Relaxed structures from a DFT study of Y on Se's site in free-standing monolayer 1T-PtSe2

They can include metastable forms and reference structures, such as a clean host or a free molecule. Learned potentials proposed many of the starting structures, and made any amorphous part.

A slab (Pt25Se49Y, charge +2, net moment 1 μB), relaxed in r2SCAN+rVV10:
75
Lattice="18.4222 0 0 -9.2111 15.9541 0 0 0 19" pbc="T T F"
Pt 9.251 15.726 7.847
Se 9.17 13.386 7.949
Se 16.518 1.225 8.07
Se 1.937 1.28 8.066
Se 0.009 4.372 8.225
Se 5.452 1.076 8.314
Se 9.211 1.064 8.334
Se 12.973 1.065 8.306
Se 3.686 4.297 8.318
Se 14.746 4.281 8.301
Se 9.206 7.405 8.346
Se 12.902 7.442 8.342
Se -1.845 7.5 8.326
Se 1.845 7.501 8.344
Se 7.349 10.597 8.347
Se 11.048 10.613 8.333
Se -3.698 10.661 8.34
Se -5.592 13.843 8.313
Se -1.869 13.841 8.331
Se 1.864 13.835 8.335
Se 5.58 13.825 8.319
Se 7.35 4.228 8.365
Se 11.072 4.224 8.357
Se 5.512 7.441 8.364
Se -0.002 10.672 8.353
Se 3.689 10.654 8.363
Pt 3.57 0.031 9.616
Pt 7.329 0.02 9.638
Pt 11.093 0.017 9.637
Pt 14.857 0.017 9.608
Pt -1.714 3.245 9.557
Pt 12.965 3.192 9.646
Pt 1.729 3.265 9.579
Pt -3.663 6.379 9.65
Pt -0.005 6.441 9.641
Pt 5.463 3.198 9.659
Pt 9.213 3.179 9.677
Pt 3.657 6.384 9.677
Pt 7.355 6.36 9.68
Pt 11.065 6.359 9.668
Pt 9.206 9.536 9.663
Pt -1.853 9.614 9.671
Pt 1.839 9.614 9.686
Pt 5.514 9.562 9.695
Pt 12.893 9.568 9.668
Pt 7.388 12.72 9.663
Pt 11.013 12.74 9.651
Pt -3.729 12.794 9.652
Pt -0.005 12.804 9.659
Pt 3.717 12.789 9.668
Y 0.023 0.615 10.355
Se 14.907 2.146 10.945
Se -3.767 14.95 10.937
Se 3.767 14.952 10.939
Se 7.324 2.137 10.974
Se 11.105 2.136 10.968
Se 3.526 2.155 10.966
Se -1.787 5.291 10.956
Se 1.771 5.304 10.981
Se 5.496 5.308 11.007
Se 9.214 5.307 10.999
Se 12.928 5.305 10.987
Se -3.68 8.506 10.988
Se -0.013 8.549 11.003
Se 3.662 8.509 11.016
Se 7.369 8.484 11.004
Se 11.053 8.486 10.989
Se -5.565 11.704 10.969
Se 5.547 11.702 10.996
Se 9.209 11.654 10.998
Se -1.87 11.754 10.982
Se 1.851 11.756 10.993
Se -0.001 14.945 10.957
Se 7.239 14.759 11.141
Se -7.222 14.754 11.153

A slab (Pt25Se49Y, charge +2, net moment 3 μB), relaxed in r2SCAN+rVV10:
75
Lattice="18.4222 0 0 -9.2111 15.9541 0 0 0 19" pbc="T T F"
Se 3.85 4.351 7.981
Se 14.564 4.351 7.981
Se 9.208 7.444 8.041
Se 9.207 13.629 7.981
Se 5.503 1.05 8.117
Se 12.912 1.049 8.118
Se 9.207 1.052 8.098
Se 7.37 4.239 8.069
Se 11.044 4.239 8.069
Se -1.825 7.433 8.117
Se 1.818 7.433 8.117
Se 5.514 7.456 8.069
Se 12.901 7.455 8.069
Se -3.68 10.639 8.098
Se -0.004 10.636 8.112
Se 3.672 10.64 8.098
Se 7.351 10.637 8.069
Se 11.064 10.636 8.069
Se -5.529 13.849 8.117
Se -1.845 13.825 8.112
Se 1.837 13.825 8.113
Se 5.521 13.849 8.117
Se 1.8 1.084 8.239
Se 16.613 1.085 8.241
Se -0.005 4.21 8.241
Pt 5.529 3.205 9.408
Pt 9.207 3.186 9.41
Pt 12.886 3.204 9.408
Pt 3.697 6.378 9.408
Pt 7.368 6.382 9.376
Pt 11.047 6.381 9.376
Pt 14.719 6.378 9.408
Pt -5.528 9.572 9.409
Pt -1.846 9.572 9.433
Pt 1.838 9.572 9.433
Pt 5.52 9.573 9.41
Pt 9.207 9.568 9.376
Pt 7.375 12.749 9.408
Pt 11.039 12.749 9.407
Pt -3.687 12.762 9.433
Pt -0.004 12.762 9.438
Pt 3.679 12.762 9.433
Pt -1.846 15.952 9.433
Pt 1.837 15.952 9.433
Pt 1.902 3.226 9.526
Pt 16.512 3.227 9.53
Pt -0.004 6.391 9.483
Pt -5.521 15.947 9.482
Pt 5.513 15.947 9.484
Pt 9.207 15.879 9.526
Se 7.363 2.138 10.744
Se 11.052 2.138 10.745
Se 5.547 5.331 10.737
Se 9.207 5.331 10.71
Se 12.868 5.33 10.737
Se -3.697 8.5 10.745
Se 3.69 8.5 10.745
Se 7.378 8.5 10.71
Se 11.037 8.5 10.71
Se -5.542 11.694 10.744
Se 5.534 11.694 10.745
Se 9.207 11.67 10.737
Se 3.717 2.128 10.818
Se 14.696 2.128 10.821
Se -1.866 5.349 10.821
Se 1.859 5.348 10.818
Se -0.004 8.528 10.773
Se -1.852 11.695 10.757
Se 1.844 11.695 10.757
Se -7.356 14.855 10.818
Se -3.671 14.879 10.773
Se -0.004 14.895 10.757
Se 3.663 14.879 10.774
Se 7.348 14.856 10.819
Y -0.003 2.125 11.019

A slab (Pt25Se49Y, charge +2, net moment 1 μB), relaxed in r2SCAN+rVV10:
75
Lattice="18.4222 0 0 -9.2111 15.9541 0 0 0 19" pbc="T T F"
Pt 9.141 15.717 7.849
Se 9.258 13.378 7.95
Se 1.885 1.205 8.067
Se 16.467 1.281 8.058
Se -0.024 4.364 8.217
Se 5.435 1.057 8.301
Se 9.197 1.058 8.328
Se 12.957 1.071 8.309
Se 3.662 4.273 8.295
Se 14.722 4.291 8.314
Se 5.509 7.436 8.335
Se 9.204 7.4 8.341
Se -1.857 7.495 8.338
Se 1.834 7.494 8.317
Se 7.366 10.611 8.326
Se 11.065 10.587 8.345
Se -0.008 10.666 8.346
Se 3.688 10.657 8.332
Se -5.589 13.814 8.317
Se -1.876 13.828 8.33
Se 1.858 13.836 8.324
Se 5.58 13.841 8.307
Se 7.336 4.217 8.352
Se 11.059 4.222 8.36
Se 12.899 7.434 8.36
Se -3.7 10.646 8.36
Pt 1.697 3.232 9.549
Pt 3.553 0.007 9.603
Pt 7.316 0.01 9.631
Pt 11.08 0.014 9.632
Pt 14.839 0.028 9.611
Pt 5.443 3.184 9.641
Pt -1.745 3.262 9.573
Pt -0.006 6.434 9.633
Pt 3.652 6.372 9.641
Pt 7.399 12.739 9.645
Pt 3.718 12.79 9.645
Pt 9.196 3.173 9.672
Pt 12.945 3.193 9.655
Pt -3.669 6.378 9.672
Pt 7.345 6.353 9.662
Pt 11.054 6.354 9.675
Pt 9.205 9.531 9.659
Pt -1.848 9.606 9.681
Pt 1.843 9.608 9.662
Pt 5.519 9.564 9.659
Pt 12.898 9.553 9.693
Pt 11.028 12.708 9.663
Pt -3.726 12.78 9.666
Pt -0.005 12.797 9.652
Y -0.041 0.608 10.355
Se 3.498 2.137 10.937
Se 1.776 5.28 10.944
Se -3.778 14.944 10.935
Se 3.754 14.944 10.932
Se 7.303 2.13 10.963
Se 11.084 2.131 10.969
Se 14.884 2.151 10.962
Se -1.781 5.298 10.975
Se 5.482 5.299 10.981
Se 9.195 5.301 10.994
Se 12.914 5.303 11.003
Se -3.67 8.502 11.013
Se 0.005 8.542 10.995
Se 3.67 8.5 10.979
Se 7.357 8.48 10.983
Se 11.042 8.477 11.001
Se 9.201 11.648 10.994
Se -5.553 11.692 10.997
Se -1.859 11.748 10.989
Se 1.86 11.747 10.975
Se 5.555 11.698 10.96
Se -0.011 14.939 10.951
Se -7.253 14.751 11.136
Se 7.204 14.749 11.151

A slab (Pt25Se49Y, net moment 1 μB), relaxed in r2SCAN+rVV10:
75
Lattice="18.4222 0 0 -9.2111 15.9541 0 0 0 19" pbc="T T F"
Se 3.894 4.402 8.026
Se 14.538 4.372 8.031
Se 9.19 13.569 8.026
Se 1.805 1.088 8.234
Se 5.516 1.07 8.187
Se 9.207 1.07 8.194
Se 12.896 1.061 8.193
Se 7.39 4.255 8.183
Se 11.022 4.256 8.175
Se -1.839 7.445 8.195
Se 1.834 7.443 8.206
Se 5.525 7.47 8.197
Se 9.202 7.451 8.171
Se 12.879 7.472 8.176
Se -3.692 10.636 8.195
Se -0.005 10.639 8.191
Se 3.683 10.636 8.208
Se 7.347 10.626 8.198
Se 11.064 10.619 8.186
Se -5.538 13.833 8.188
Se -1.849 13.831 8.185
Se 1.837 13.83 8.191
Se 5.525 13.834 8.205
Se 16.593 1.104 8.258
Se -0.025 4.224 8.26
Pt 3.679 0.004 9.516
Pt 7.361 0.005 9.511
Pt 11.048 0.003 9.516
Pt 14.73 0.003 9.534
Pt 1.895 3.228 9.505
Pt 5.535 3.21 9.495
Pt 9.209 3.192 9.524
Pt 12.88 3.207 9.491
Pt 16.49 3.243 9.54
Pt -0.007 6.387 9.536
Pt 3.699 6.399 9.512
Pt 7.369 6.387 9.503
Pt 11.044 6.387 9.495
Pt 14.716 6.389 9.493
Pt -5.529 9.574 9.525
Pt -1.847 9.575 9.517
Pt 1.835 9.577 9.523
Pt 5.52 9.576 9.538
Pt 9.207 9.57 9.504
Pt 7.361 12.742 9.513
Pt 11.042 12.746 9.498
Pt -3.692 12.768 9.512
Pt -0.008 12.768 9.514
Pt 3.677 12.767 9.523
Pt 9.205 15.895 9.502
Se 3.695 2.143 10.832
Se 7.361 2.125 10.849
Se 11.058 2.127 10.848
Se 5.534 5.326 10.828
Se 9.21 5.327 10.832
Se 12.882 5.326 10.82
Se -0.006 8.52 10.847
Se 7.371 8.507 10.841
Se 11.045 8.505 10.833
Se -1.85 11.705 10.837
Se 1.832 11.706 10.843
Se 9.208 11.69 10.829
Se -7.379 14.876 10.83
Se -3.688 14.893 10.833
Se -0.008 14.895 10.837
Se 3.672 14.891 10.846
Se 7.375 14.888 10.848
Se 14.704 2.136 10.864
Se -1.866 5.342 10.866
Se 1.847 5.316 10.852
Se -3.681 8.505 10.851
Se 3.665 8.514 10.869
Se -5.527 11.708 10.851
Se 5.511 11.713 10.869
Y 0.015 2.118 10.974

A slab (Pt25Se49Y, net moment 1 μB), relaxed in r2SCAN+rVV10:
75
Lattice="18.4222 0 0 -9.2111 15.9541 0 0 0 19" pbc="T T F"
Se 3.889 4.393 8.029
Se 14.539 4.369 8.032
Se 9.193 13.558 8.024
Se 1.81 1.089 8.237
Se 5.516 1.063 8.187
Se 9.207 1.063 8.194
Se 12.897 1.056 8.192
Se 7.39 4.249 8.181
Se 11.021 4.25 8.175
Se -1.838 7.439 8.2
Se 1.833 7.438 8.208
Se 9.203 7.445 8.171
Se 5.526 7.464 8.195
Se 12.881 7.465 8.179
Se -3.691 10.63 8.198
Se -0.005 10.634 8.194
Se 3.683 10.63 8.209
Se 7.347 10.62 8.199
Se 11.065 10.614 8.189
Se -5.538 13.827 8.191
Se -1.849 13.825 8.187
Se 1.838 13.824 8.191
Se 5.526 13.828 8.204
Se 16.593 1.1 8.254
Se -0.019 4.218 8.266
Pt 7.361 -0.001 9.512
Pt 1.899 3.224 9.516
Pt 5.534 3.204 9.494
Pt 9.208 3.186 9.523
Pt 12.88 3.201 9.491
Pt 16.493 3.237 9.539
Pt -0.005 6.382 9.541
Pt 3.699 6.392 9.512
Pt 7.369 6.381 9.502
Pt 11.044 6.381 9.496
Pt 14.717 6.384 9.497
Pt -1.846 9.57 9.52
Pt 1.836 9.571 9.525
Pt 5.52 9.569 9.538
Pt 9.207 9.563 9.505
Pt 12.894 9.567 9.528
Pt 7.362 12.735 9.513
Pt 11.043 12.738 9.501
Pt -3.692 12.762 9.513
Pt -0.007 12.762 9.516
Pt 3.679 12.762 9.523
Pt 9.206 15.891 9.495
Pt -5.531 15.952 9.518
Pt 1.838 15.952 9.516
Pt 5.52 15.952 9.531
Se 3.7 2.135 10.837
Se 7.359 2.12 10.847
Se 11.058 2.122 10.847
Se 5.534 5.319 10.828
Se 9.209 5.321 10.832
Se 12.881 5.32 10.821
Se 7.371 8.5 10.841
Se 11.045 8.499 10.834
Se -1.849 11.699 10.839
Se 1.833 11.701 10.844
Se 9.208 11.683 10.829
Se -7.381 14.872 10.829
Se -3.687 14.887 10.835
Se -0.007 14.89 10.837
Se 3.674 14.886 10.844
Se 7.377 14.883 10.843
Se 14.703 2.13 10.861
Se -1.864 5.334 10.869
Se 1.849 5.314 10.86
Se -3.679 8.5 10.855
Se -0.006 8.515 10.85
Se 3.666 8.506 10.869
Se -5.525 11.702 10.855
Se 5.511 11.705 10.869
Y 0.008 2.102 10.976

A slab (Pt25Se49Y, net moment 3 μB), relaxed in r2SCAN+rVV10:
75
Lattice="18.4222 0 0 -9.2111 15.9541 0 0 0 19" pbc="T T F"
Pt 9.081 15.811 7.872
Se 1.979 1.166 8.098
Se 16.337 1.308 8.064
Se 9.266 13.457 8.092
Se 3.808 4.329 8.235
Se 5.513 1.055 8.316
Se 12.891 1.073 8.326
Se 14.578 4.357 8.253
Se 5.56 13.843 8.342
Se 9.205 1.067 8.351
Se -0.023 4.236 8.356
Se 7.379 4.258 8.352
Se 11.028 4.265 8.363
Se -1.843 7.443 8.393
Se 1.834 7.442 8.364
Se 5.527 7.46 8.368
Se 9.214 7.451 8.379
Se 12.898 7.459 8.402
Se -3.686 10.626 8.411
Se -0.001 10.631 8.379
Se 3.693 10.638 8.372
Se 7.368 10.641 8.385
Se 11.084 10.62 8.408
Se -5.54 13.805 8.359
Se -1.85 13.814 8.364
Se 1.848 13.825 8.353
Pt 3.652 0.003 9.626
Pt 14.756 0.035 9.632
Pt 1.801 3.162 9.611
Pt 5.512 3.192 9.638
Pt 7.352 -0.001 9.667
Pt 11.059 0.003 9.667
Pt -1.844 3.208 9.651
Pt 9.202 3.187 9.689
Pt 12.888 3.204 9.657
Pt 0.002 6.366 9.692
Pt 3.68 6.358 9.665
Pt 7.364 6.381 9.688
Pt 11.05 6.382 9.706
Pt 14.742 6.366 9.709
Pt -1.834 9.568 9.72
Pt 1.848 9.57 9.693
Pt 5.526 9.576 9.707
Pt 9.214 9.573 9.71
Pt -3.691 12.766 9.706
Pt 0.005 12.765 9.688
Pt 3.704 12.777 9.675
Pt 7.394 12.778 9.675
Pt 11.056 12.751 9.7
Pt -5.514 9.567 9.75
Y -0.051 0.786 10.31
Se 3.628 2.131 10.938
Se 7.335 2.121 10.992
Se 11.063 2.122 11
Se 14.759 2.149 10.976
Se 1.826 5.234 10.971
Se -1.813 5.265 11.019
Se 5.517 5.299 10.991
Se 9.2 5.312 11.017
Se 12.891 5.304 11.022
Se 0.017 8.497 11.027
Se 3.675 8.485 11.018
Se 7.366 8.504 11.024
Se 11.046 8.501 11.047
Se -1.835 11.711 11.028
Se 1.862 11.711 11.006
Se 5.539 11.722 11.012
Se 9.21 11.709 11.023
Se -3.718 14.918 10.985
Se -0.001 14.901 10.997
Se 3.715 14.917 10.974
Se -3.658 8.489 11.063
Se -5.52 11.716 11.06
Se -7.258 14.847 11.116
Se 7.221 14.841 11.128

A slab (Pt25Se49Y, net moment 1 μB), relaxed in r2SCAN+rVV10:
75
Lattice="18.4222 0 0 -9.2111 15.9541 0 0 0 19" pbc="T T F"
Pt 9.023 15.695 7.861
Se 16.383 1.302 8.032
Se 9.285 13.356 8.047
Se 1.894 1.133 8.105
Se -0.019 4.332 8.236
Se 5.466 1.055 8.341
Se 12.926 1.082 8.342
Se 3.693 4.276 8.297
Se 14.696 4.319 8.334
Se 1.849 7.479 8.328
Se 1.854 13.84 8.346
Se 5.573 13.837 8.327
Se 9.2 1.07 8.369
Se 7.354 4.22 8.4
Se 11.049 4.232 8.415
Se 5.528 7.425 8.367
Se 9.214 7.399 8.4
Se 12.896 7.433 8.418
Se -1.863 7.483 8.365
Se -3.696 10.633 8.41
Se 3.7 10.644 8.353
Se 7.373 10.601 8.364
Se 11.089 10.579 8.403
Se -0.004 10.656 8.364
Se -5.551 13.797 8.361
Se -1.861 13.828 8.365
Pt 14.796 0.026 9.625
Pt -1.74 3.241 9.582
Pt 1.698 3.196 9.551
Pt 0.002 6.413 9.633
Pt -5.612 15.946 9.632
Pt 7.332 0.006 9.674
Pt 11.074 0.011 9.669
Pt 5.447 3.177 9.677
Pt 9.199 3.172 9.727
Pt 12.946 3.195 9.697
Pt -3.664 6.382 9.72
Pt 3.658 6.367 9.662
Pt 7.352 6.352 9.713
Pt 11.057 6.355 9.739
Pt 9.214 9.537 9.703
Pt -1.835 9.592 9.711
Pt 1.851 9.593 9.674
Pt 5.525 9.559 9.688
Pt 7.4 12.737 9.65
Pt 11.06 12.706 9.692
Pt -3.698 12.771 9.708
Pt 0.005 12.784 9.679
Pt 3.712 12.782 9.66
Pt -5.511 9.551 9.754
Y -0.071 0.657 10.303
Se 3.514 2.124 10.944
Se 1.784 5.259 10.935
Se 7.308 2.119 11.011
Se 11.086 2.119 11.018
Se 14.871 2.141 10.972
Se -1.768 5.284 10.983
Se 5.476 5.296 11.009
Se 0.021 8.519 11.005
Se 3.668 8.495 11.002
Se 7.356 8.488 11.021
Se -1.832 11.729 11.025
Se 1.865 11.727 10.993
Se 5.538 11.703 10.991
Se 9.207 11.671 11.008
Se -3.746 14.924 10.984
Se -0.001 14.916 10.991
Se 3.738 14.92 10.962
Se 9.196 5.298 11.054
Se 12.925 5.302 11.05
Se -3.644 8.501 11.067
Se 11.049 8.485 11.057
Se -5.515 11.697 11.063
Se -7.268 14.786 11.127
Se 7.204 14.771 11.139

A slab (Pt25Se49Y, charge +1), relaxed in r2SCAN+rVV10:
75
Lattice="18.4222 0 0 -9.2111 15.9541 0 0 0 19" pbc="T T F"
Se 9.3 13.321 7.924
Pt 9.1 15.657 7.87
Se 16.482 1.283 8.034
Se 1.842 1.159 8.051
Se -0.027 4.372 8.172
Se 5.426 1.054 8.296
Se 9.199 1.062 8.329
Se 12.967 1.079 8.308
Se 3.664 4.275 8.265
Se 14.723 4.309 8.31
Se 5.522 7.426 8.327
Se -1.865 7.502 8.327
Se 1.847 7.499 8.287
Se 7.38 10.601 8.313
Se -0.005 10.668 8.328
Se 3.702 10.655 8.31
Se -5.581 13.794 8.309
Se -1.874 13.826 8.321
Se 1.863 13.839 8.308
Se 5.589 13.838 8.285
Se 7.336 4.205 8.367
Se 11.063 4.215 8.384
Se 9.212 7.384 8.357
Se 12.899 7.429 8.381
Se -3.701 10.638 8.368
Se 11.085 10.566 8.355
Pt 1.644 3.205 9.512
Pt 7.312 0.008 9.623
Pt 11.087 0.015 9.623
Pt 14.849 0.023 9.594
Pt -1.696 3.249 9.551
Pt 5.421 3.172 9.642
Pt 0.001 6.436 9.59
Pt 3.651 6.374 9.621
Pt 1.852 9.608 9.636
Pt 5.53 9.561 9.64
Pt 7.413 12.737 9.616
Pt 0.002 12.797 9.638
Pt 3.726 12.79 9.621
Pt -5.672 15.945 9.582
Pt 9.196 3.165 9.686
Pt 12.967 3.188 9.67
Pt 7.346 6.341 9.67
Pt 11.059 6.344 9.698
Pt -3.66 6.385 9.681
Pt 9.212 9.522 9.657
Pt 12.905 9.546 9.709
Pt -1.84 9.606 9.674
Pt 11.043 12.689 9.656
Pt -3.718 12.776 9.664
Y -0.057 0.66 10.344
Se 3.465 2.121 10.907
Se 14.914 2.141 10.947
Se -1.761 5.294 10.943
Se 1.776 5.267 10.891
Se 5.566 11.704 10.937
Se -3.784 14.943 10.922
Se -0.007 14.936 10.938
Se 3.764 14.939 10.913
Se 7.293 2.117 10.966
Se 11.093 2.118 10.977
Se 5.466 5.292 10.968
Se 9.192 5.289 11.011
Se 12.931 5.298 11.013
Se -3.65 8.507 11.027
Se 0.02 8.536 10.969
Se 3.673 8.505 10.959
Se 7.355 8.479 10.976
Se 11.044 8.474 11.014
Se 9.204 11.647 10.978
Se -5.54 11.697 11.009
Se -1.845 11.749 10.982
Se 1.87 11.746 10.954
Se 7.211 14.742 11.13
Se -7.273 14.75 11.109

A slab (Pt25Se49Y, charge +1), relaxed in r2SCAN+rVV10:
75
Lattice="18.4222 0 0 -9.2111 15.9541 0 0 0 19" pbc="T T F"
Se 2.264 1.086 7.886
Se 16.204 1.076 7.949
Pt 0.031 0.276 8.008
Se -0.009 4.236 8.004
Se 14.675 4.249 8.149
Se 3.75 4.25 8.133
Se -1.859 7.458 8.14
Se 1.858 7.456 8.135
Se 9.205 13.809 8.104
Se 5.538 7.457 8.21
Se 9.213 7.472 8.242
Se 12.885 7.459 8.214
Se -3.68 10.664 8.24
Se 0 10.652 8.24
Se 3.681 10.664 8.241
Se 7.371 10.714 8.234
Se 11.05 10.715 8.233
Se 5.588 1.046 8.265
Se 12.852 1.046 8.28
Se 9.217 1.066 8.309
Se 7.389 4.245 8.268
Se 11.043 4.244 8.275
Se -1.826 13.832 8.311
Se 1.832 13.832 8.316
Se -5.485 13.85 8.262
Se 5.485 13.852 8.276
Pt -1.769 3.144 9.346
Pt 1.768 3.141 9.317
Pt -0.001 6.353 9.397
Pt 3.671 6.348 9.48
Pt 14.751 6.353 9.488
Pt -5.531 9.593 9.542
Pt -1.843 9.555 9.53
Pt 1.843 9.552 9.528
Pt 5.531 9.589 9.542
Pt 9.212 9.62 9.548
Pt 3.752 0.009 9.579
Pt 7.388 -0.001 9.639
Pt 14.679 0.004 9.605
Pt 5.507 3.198 9.55
Pt 9.214 3.2 9.621
Pt 12.92 3.198 9.566
Pt 7.369 6.396 9.559
Pt 11.055 6.397 9.563
Pt 0.001 12.746 9.623
Pt -7.378 12.845 9.555
Pt -3.676 12.763 9.609
Pt 3.677 12.76 9.617
Pt 7.376 12.839 9.563
Pt 1.83 15.952 9.645
Y -0.017 0.687 10.572
Se -1.775 5.219 10.725
Se 1.776 5.206 10.712
Se 3.568 2.166 10.829
Se 0.001 8.43 10.805
Se -3.684 8.472 10.832
Se 3.683 8.465 10.829
Se 7.343 2.154 10.932
Se 11.079 2.152 10.94
Se 14.854 2.166 10.857
Se 5.498 5.328 10.856
Se 12.925 5.333 10.866
Se 9.211 5.354 10.908
Se 7.376 8.534 10.865
Se 11.047 8.537 10.865
Se 1.846 11.647 10.917
Se -5.559 11.707 10.88
Se -1.848 11.651 10.915
Se 5.558 11.697 10.887
Se 9.214 11.765 10.868
Se -3.671 14.888 10.96
Se 0.001 14.869 10.977
Se 3.669 14.882 10.972
Se 7.151 14.83 11.114
Se -7.155 14.85 11.089

A slab (Pt25Se49Y, charge +1), relaxed in r2SCAN+rVV10:
75
Lattice="18.4222 0 0 -9.2111 15.9541 0 0 0 19" pbc="T T F"
Se 16.371 1.412 7.847
Se 1.847 1.07 7.919
Se 3.746 4.318 8.032
Se -0.041 4.355 8.034
Se 9.427 13.476 8.022
Se 5.562 13.83 8.003
Se 9.161 1.074 8.139
Se 12.832 1.123 8.063
Se 14.677 4.349 8.111
Se 5.53 7.446 8.133
Se 1.85 7.495 8.099
Se 3.706 10.641 8.102
Se 7.397 10.58 8.134
Se 1.829 13.852 8.095
Se 5.422 1.042 8.163
Se 7.311 4.212 8.184
Se 11.008 4.256 8.162
Se 9.211 7.407 8.167
Se 12.895 7.433 8.189
Se -1.859 7.497 8.161
Se -3.676 10.644 8.234
Se 11.107 10.58 8.214
Se -0.002 10.662 8.154
Se -5.512 13.779 8.248
Se -1.87 13.823 8.179
Pt 8.888 15.782 8.357
Pt 14.725 0.095 9.269
Pt 1.698 3.233 9.324
Pt 11.041 0.025 9.425
Pt 12.899 3.221 9.439
Pt -1.821 3.32 9.364
Pt 0.009 6.439 9.426
Pt 3.669 6.389 9.429
Pt 1.864 9.607 9.448
Pt 7.437 12.714 9.361
Pt 3.715 12.796 9.379
Pt 7.323 0.008 9.475
Pt 5.446 3.187 9.473
Pt 9.174 3.184 9.49
Pt -3.67 6.393 9.507
Pt 7.347 6.359 9.476
Pt 11.047 6.362 9.508
Pt 9.221 9.525 9.493
Pt -1.817 9.594 9.521
Pt 5.535 9.574 9.452
Pt 0.016 12.79 9.47
Pt -5.599 15.917 9.518
Pt -5.491 9.532 9.556
Pt -7.296 12.648 9.594
Pt -3.664 12.756 9.568
Se 7.514 15.039 10.35
Y 0.703 0.901 10.566
Se 14.805 2.148 10.702
Se 1.808 5.281 10.692
Se 5.55 11.754 10.717
Se 3.745 14.931 10.675
Se 7.307 2.127 10.809
Se 11.059 2.136 10.773
Se 3.487 2.156 10.794
Se -1.77 5.336 10.803
Se 5.479 5.314 10.784
Se 9.186 5.305 10.824
Se 12.908 5.309 10.825
Se 0.048 8.532 10.801
Se 3.685 8.515 10.771
Se 7.355 8.485 10.796
Se 11.055 8.472 10.85
Se 9.187 11.646 10.816
Se 1.9 11.75 10.752
Se -3.708 14.929 10.833
Se 0 14.925 10.777
Se -3.635 8.492 10.868
Se -5.454 11.624 10.932
Se -1.785 11.719 10.853
Se -7.043 14.612 11.153

A slab (Pt25Se49Y, charge +1, net moment 4 μB), relaxed in r2SCAN+rVV10:
75
Lattice="18.4222 0 0 -9.2111 15.9541 0 0 0 19" pbc="T T F"
Pt 9.21 15.903 7.825
Se 2.082 1.199 8.108
Se 16.34 1.2 8.109
Se 9.211 13.545 8.173
Se 3.828 4.339 8.277
Se 14.594 4.339 8.278
Se 5.535 1.058 8.364
Se 9.211 1.06 8.4
Se 12.887 1.058 8.365
Se -0.001 4.206 8.395
Se 7.388 4.262 8.384
Se 11.034 4.262 8.384
Se -1.835 7.44 8.403
Se 1.835 7.44 8.403
Se 5.524 7.467 8.407
Se 9.211 7.466 8.398
Se 12.898 7.467 8.407
Se -3.682 10.638 8.426
Se 0 10.631 8.422
Se 3.682 10.638 8.426
Se 7.36 10.655 8.422
Se 11.063 10.655 8.422
Se -5.535 13.824 8.392
Se -1.844 13.815 8.414
Se 1.844 13.815 8.414
Se 5.535 13.824 8.393
Pt 3.678 0.008 9.683
Pt 14.743 0.008 9.683
Pt 1.832 3.158 9.668
Pt 5.53 3.201 9.681
Pt 9.211 3.191 9.722
Pt 12.892 3.202 9.682
Pt 16.59 3.158 9.669
Pt 0 6.353 9.716
Pt 3.69 6.365 9.706
Pt 7.371 6.389 9.716
Pt 11.051 6.389 9.716
Pt 14.732 6.365 9.706
Pt -1.841 9.562 9.741
Pt 1.841 9.562 9.741
Pt 9.211 9.586 9.735
Pt -7.384 12.787 9.726
Pt -3.693 12.767 9.741
Pt 0 12.759 9.743
Pt 3.693 12.767 9.742
Pt 7.384 12.787 9.727
Pt -1.848 15.952 9.721
Pt 1.847 15.952 9.721
Pt -5.524 9.579 9.75
Pt 5.524 9.579 9.751
Y 0.001 0.78 10.344
Se 3.66 2.138 11.004
Se 7.351 2.131 11.036
Se 11.071 2.131 11.036
Se 14.761 2.138 11.004
Se -1.83 5.229 11.003
Se 1.83 5.228 11.002
Se 5.533 5.308 11.033
Se 9.211 5.323 11.039
Se 12.889 5.309 11.033
Se -3.709 14.913 11.037
Se 3.709 14.913 11.038
Se -3.677 8.481 11.064
Se 0 8.477 11.055
Se 3.677 8.481 11.063
Se 7.375 8.508 11.057
Se 11.047 8.509 11.057
Se -5.545 11.717 11.065
Se -1.85 11.697 11.066
Se 1.85 11.697 11.066
Se 5.545 11.717 11.065
Se 9.211 11.718 11.064
Se 0 14.897 11.055
Se -7.231 14.851 11.175
Se 7.231 14.852 11.175
